Relaxed structures from a DFT study of Cu substituting for Si at the (112)[1-10] symmetric tilt grain boundary in C11b WSi2

They can include metastable forms and reference structures, such as a clean host or a free molecule. Learned potentials proposed many of the starting structures, and made any amorphous part.

A periodic cell (CuSi111W56), relaxed in r2SCAN with the first 20 atoms held:
168
Lattice="9.0838 0 0 4.5419 9.0292 0 0 0 28.2656" pbc="T T T"
W 1.135 0.499 0
W 5.677 0.499 0
W 5.677 5.014 0
W 10.219 5.014 0
Si 3.406 3.992 1.119
Si 7.948 3.992 1.119
Si 7.948 8.506 1.119
Si 12.49 8.506 1.119
Si 5.677 2.716 1.341
Si 10.219 2.716 1.341
Si 5.677 7.231 1.341
Si 10.219 7.231 1.341
Si 5.677 2.716 26.925
Si 10.219 2.716 26.925
Si 5.677 7.231 26.925
Si 10.219 7.231 26.925
Si 3.406 3.992 27.147
Si 7.948 3.992 27.147
Si 7.948 8.506 27.147
Si 12.49 8.506 27.147
W 3.406 1.679 2.211
W 7.948 1.679 2.211
W 3.406 6.194 2.211
W 7.948 6.194 2.211
Si 1.135 0.543 2.769
Si 5.677 0.543 2.768
Si 5.677 5.057 2.769
Si 10.219 5.057 2.768
Si 3.406 3.946 3.559
Si 7.948 3.946 3.559
Si 7.947 8.461 3.56
Si 12.49 8.461 3.56
W 5.677 2.81 4.098
W 10.219 2.81 4.1
W 5.677 7.326 4.098
W 10.219 7.325 4.098
Si 3.406 1.688 4.763
Si 7.948 1.688 4.763
Si 3.406 6.204 4.763
Si 7.948 6.204 4.763
Si 1.135 0.551 5.434
Si 5.677 0.551 5.429
Si 5.677 5.067 5.428
Si 10.219 5.066 5.426
W 3.406 3.952 6.105
W 7.947 3.952 6.105
W 7.946 8.467 6.106
W 12.491 8.467 6.106
Si 5.676 2.827 6.726
Si 10.218 2.827 6.726
Si 5.676 7.344 6.729
Si 10.218 7.345 6.728
Si 3.406 1.692 7.422
Si 7.947 1.692 7.422
Si 3.405 6.21 7.421
Si 7.948 6.21 7.421
W 1.135 0.57 8.04
W 5.677 0.569 8.023
W 5.676 5.085 8.024
W 10.218 5.087 8.017
Si 3.405 3.972 8.724
Si 7.948 3.972 8.724
Si 7.947 8.486 8.736
Si 12.49 8.486 8.736
Si 5.676 2.83 9.38
Si 10.218 2.834 9.374
Si 5.676 7.346 9.382
Si 10.218 7.346 9.387
W 3.414 1.708 10.027
W 7.939 1.708 10.027
W 3.401 6.222 10.023
W 7.951 6.222 10.024
Si 1.135 0.589 10.639
Si 5.677 0.565 10.589
Si 5.676 5.092 10.588
Si 10.218 5.088 10.58
Si 3.411 3.968 11.383
Si 7.941 3.968 11.384
Si 7.909 8.504 11.444
Si 12.527 8.504 11.445
W 5.676 2.822 11.918
W 10.218 2.908 11.887
W 5.676 7.269 11.894
W 10.218 7.349 11.929
Si 3.312 1.76 12.806
Si 8.04 1.76 12.806
Si 3.413 6.308 12.797
Si 7.938 6.309 12.797
Cu 1.134 0.547 12.964
Si 5.675 0.524 13.008
Si 5.675 5.012 13.007
Si 10.217 5.058 13.01
W 7.946 3.991 14.15
W 3.404 3.991 14.15
W 8.012 8.501 14.181
W 12.422 8.501 14.181
Si 1.133 0.461 15.117
Si 5.675 5.009 15.248
Si 10.217 5.005 15.247
Si 5.675 0.486 15.253
Si 3.39 1.762 15.453
Si 7.961 1.762 15.453
Si 3.4 6.288 15.47
Si 7.951 6.288 15.47
W 10.217 2.805 16.334
W 5.676 7.321 16.35
W 5.675 2.814 16.353
W 10.218 7.316 16.356
Si 3.407 3.946 16.889
Si 7.944 3.946 16.889
Si 7.945 8.471 16.879
Si 12.49 8.471 16.879
Si 1.134 0.552 17.63
Si 5.676 0.55 17.68
Si 5.676 5.07 17.679
Si 10.218 5.061 17.679
W 3.404 1.686 18.241
W 7.947 1.686 18.241
W 3.403 6.199 18.243
W 7.949 6.199 18.243
Si 5.676 2.812 18.888
Si 10.218 2.804 18.879
Si 5.676 7.329 18.882
Si 10.218 7.323 18.891
Si 3.404 3.949 19.547
Si 7.948 3.949 19.547
Si 7.945 8.466 19.544
Si 12.491 8.466 19.544
W 1.134 0.552 20.231
W 5.676 0.552 20.24
W 5.676 5.069 20.24
W 10.218 5.066 20.239
Si 3.405 1.676 20.845
Si 7.947 1.676 20.845
Si 3.405 6.191 20.847
Si 7.947 6.191 20.847
Si 5.676 2.813 21.542
Si 10.218 2.812 21.539
Si 5.676 7.33 21.539
Si 10.218 7.328 21.541
W 3.405 3.937 22.16
W 7.947 3.937 22.16
W 7.947 8.452 22.16
W 12.489 8.452 22.16
Si 1.135 0.539 22.834
Si 5.676 0.539 22.839
Si 5.676 5.054 22.838
Si 10.218 5.053 22.838
Si 3.405 1.679 23.503
Si 7.948 1.679 23.503
Si 3.406 6.194 23.503
Si 7.947 6.194 23.503
W 5.677 2.802 24.167
W 10.219 2.801 24.165
W 5.677 7.316 24.167
W 10.218 7.316 24.167
Si 3.406 3.939 24.707
Si 7.947 3.939 24.707
Si 7.947 8.454 24.707
Si 12.49 8.454 24.707
Si 1.135 0.537 25.498
Si 5.677 0.537 25.499
Si 5.677 5.052 25.499
Si 10.219 5.051 25.499
W 3.406 1.676 26.053
W 7.948 1.676 26.053
W 3.406 6.191 26.053
W 7.948 6.191 26.053

A slab (CuSi111W56), relaxed in r2SCAN with the first 20 atoms held:
168
Lattice="9.0838 0 0 4.5419 9.0292 0 0 0 40.47" pbc="T T F"
Si 5.676 2.762 17.906
Si 10.218 2.762 17.906
Si 5.676 7.276 17.906
Si 10.218 7.276 17.906
Si 3.405 4.038 18.129
Si 7.947 4.038 18.129
Si 7.947 8.552 18.129
Si 12.489 8.552 18.129
W 1.134 0.542 19.252
W 5.676 0.542 19.252
W 5.676 5.057 19.252
W 10.218 5.057 19.252
Si 3.405 4.036 20.371
Si 7.947 4.036 20.371
Si 7.947 8.551 20.371
Si 12.489 8.551 20.371
Si 5.676 2.761 20.596
Si 10.218 2.761 20.596
Si 5.676 7.275 20.596
Si 10.218 7.275 20.596
Si 3.405 2.214 6.5
Si 7.946 2.214 6.5
Si 3.405 6.728 6.5
Si 7.946 6.728 6.5
W 5.675 2.813 7.373
W 10.217 2.813 7.373
W 5.676 7.328 7.373
W 10.217 7.328 7.373
Si 3.405 4.011 7.985
Si 7.947 4.011 7.985
Si 7.947 8.525 7.985
Si 12.489 8.525 7.985
Si 1.134 0.601 8.484
Si 5.676 0.601 8.484
Si 5.676 5.116 8.484
Si 10.218 5.116 8.484
W 3.405 1.74 9.261
W 7.947 1.74 9.261
W 3.405 6.255 9.261
W 7.947 6.255 9.261
Si 5.676 2.853 9.884
Si 10.218 2.853 9.884
Si 5.676 7.368 9.884
Si 10.218 7.368 9.884
Si 3.405 3.996 10.536
Si 7.947 3.996 10.536
Si 7.947 8.511 10.536
Si 12.489 8.511 10.536
W 1.134 0.605 11.209
W 5.676 0.605 11.209
W 5.676 5.119 11.209
W 10.218 5.119 11.209
Si 3.405 1.729 11.84
Si 7.947 1.729 11.84
Si 3.405 6.243 11.84
Si 7.947 6.243 11.84
Si 5.676 2.862 12.527
Si 10.218 2.862 12.527
Si 5.676 7.376 12.527
Si 10.218 7.376 12.527
W 3.405 3.992 13.15
W 7.947 3.992 13.15
W 7.947 8.507 13.15
W 12.489 8.507 13.15
Si 1.134 0.593 13.814
Si 5.676 0.593 13.814
Si 5.676 5.108 13.814
Si 10.218 5.108 13.814
Si 3.405 1.728 14.491
Si 7.947 1.728 14.491
Si 3.405 6.243 14.491
Si 7.947 6.243 14.491
W 5.676 2.853 15.15
W 10.218 2.853 15.15
W 5.676 7.368 15.15
W 10.218 7.368 15.15
Si 3.405 3.989 15.692
Si 7.947 3.989 15.692
Si 7.947 8.503 15.692
Si 12.489 8.503 15.692
Si 1.134 0.586 16.48
Si 5.676 0.586 16.48
Si 5.676 5.101 16.48
Si 10.218 5.101 16.48
W 3.405 1.722 17.039
W 7.947 1.722 17.039
W 3.405 6.237 17.039
W 7.947 6.237 17.039
W 3.405 1.721 21.464
W 7.947 1.721 21.464
W 3.405 6.236 21.463
W 7.947 6.236 21.463
Si 1.134 0.585 22.02
Si 5.676 0.585 22.018
Si 5.676 5.1 22.019
Si 10.218 5.099 22.018
Si 3.405 3.987 22.808
Si 7.947 3.987 22.808
Si 7.946 8.502 22.81
Si 12.489 8.502 22.81
W 5.676 2.852 23.351
W 10.218 2.851 23.351
W 5.676 7.367 23.353
W 10.218 7.366 23.352
Si 3.405 1.73 24.01
Si 7.947 1.73 24.01
Si 3.405 6.244 24.011
Si 7.946 6.244 24.01
Si 1.134 0.593 24.691
Si 5.676 0.593 24.686
Si 5.676 5.107 24.684
Si 10.218 5.107 24.681
W 3.405 3.993 25.353
W 7.946 3.992 25.352
W 7.945 8.507 25.355
W 12.49 8.507 25.355
Si 5.676 2.87 25.978
Si 10.217 2.867 25.974
Si 5.676 7.384 25.981
Si 10.217 7.383 25.975
Si 3.405 1.727 26.656
Si 7.946 1.727 26.656
Si 3.406 6.248 26.662
Si 7.945 6.248 26.662
W 1.134 0.613 27.301
W 5.676 0.609 27.292
W 5.676 5.126 27.296
W 10.217 5.128 27.283
Si 3.405 3.998 27.953
Si 7.946 3.998 27.953
Si 7.941 8.514 27.966
Si 12.493 8.514 27.966
Si 5.675 2.858 28.624
Si 10.217 2.854 28.606
Si 5.675 7.388 28.637
Si 10.217 7.379 28.622
W 3.418 1.733 29.259
W 7.933 1.733 29.259
W 3.41 6.257 29.256
W 7.941 6.257 29.256
Si 5.675 0.61 29.94
Si 5.676 5.132 29.936
Si 10.217 5.132 29.909
Si 1.134 0.642 30.029
Si 3.408 3.986 30.568
Si 7.943 3.985 30.569
Si 7.932 8.493 30.609
Si 12.503 8.493 30.609
W 10.218 2.943 31.131
W 5.675 2.868 31.21
W 5.676 7.367 31.224
W 10.217 7.374 31.201
Si 3.316 1.67 31.944
Si 8.034 1.67 31.944
Si 3.399 6.22 31.984
Si 7.953 6.22 31.984
Si 5.676 0.618 32.507
Si 5.676 5.135 32.508
Si 10.217 5.118 32.484
Cu 1.133 0.903 32.813
W 3.401 3.914 33.067
W 7.95 3.913 33.067
W 7.976 8.419 33.105
W 12.46 8.419 33.105
Si 10.218 3.195 33.877
Si 5.675 3.282 33.924
Si 10.218 7.763 33.916
Si 5.676 7.893 33.873
